Relaxed point defects in CuGaS2 (I-42d)

Each is one defect in a periodic cell, named by the atoms that it adds and removes. Nearby atoms may have rearranged, and its site needn't be the most stable one. Unless it was free, the lattice is the bulk crystal's, which may come from another functional.

One Cu vacancy (Cu15Ga16S32), relaxed in r2SCAN:
63
Lattice="-10.6372 0 0 0 -10.6372 0 15.9557 15.9557 10.5113" pbc="T T T"
Cu -5.319 -10.637 -0.001
Ga -8.004 -8.002 0.033
Cu -5.319 -5.319 0
Cu 0 -5.319 0.001
Ga -2.633 -2.635 0.033
S -1.329 -6.655 1.315
S -6.646 -6.646 1.312
S -3.991 -3.991 1.312
S 1.329 -3.982 1.315
S -6.649 -1.335 1.313
S -1.308 -1.295 1.275
S -3.989 1.335 1.313
S 1.308 1.295 1.275
Ga -2.657 -5.319 2.622
Ga 2.657 -5.318 2.622
Cu -5.321 -2.66 2.626
Cu -0.024 -2.63 2.601
Ga -2.641 -0.035 2.59
Ga 2.641 0.035 2.59
Cu 0.024 2.63 2.601
Cu -5.316 2.66 2.626
S -1.326 -3.983 3.938
S 3.988 -3.99 3.946
S -3.99 -1.33 3.94
S 1.337 -1.326 3.93
S -1.337 1.326 3.93
S 3.99 1.33 3.94
S -3.988 3.99 3.946
S 1.326 3.983 3.938
Ga 0 0 5.239
Cu 2.656 -2.653 5.254
Ga 5.319 0 5.256
Cu -2.656 2.653 5.254
Cu 2.665 2.662 5.257
Ga 0 5.319 5.256
Ga 5.319 5.319 5.273
Cu 7.972 7.975 5.257
S 1.328 1.33 6.565
S 6.649 1.328 6.571
S 3.993 3.982 6.581
S 9.302 3.992 6.573
S 1.336 6.645 6.573
S 6.644 6.655 6.581
S 3.988 9.309 6.571
S 9.309 9.307 6.565
Ga 5.353 2.678 7.921
Ga 10.638 2.662 7.89
Cu 2.688 5.342 7.91
Cu 7.949 5.295 7.91
Ga 5.284 7.959 7.921
Ga 10.636 7.975 7.89
Cu 2.659 10.639 7.885
Cu 7.978 10.635 7.885
S 6.614 4.011 9.237
S 11.974 3.989 9.197
S 4.023 6.627 9.237
S 9.301 6.648 9.197
S 6.654 9.307 9.199
S 11.964 9.31 9.2
S 3.984 11.967 9.199
S 9.31 11.965 9.2
Ga 13.321 7.951 10.479
Ga 7.953 13.323 10.479
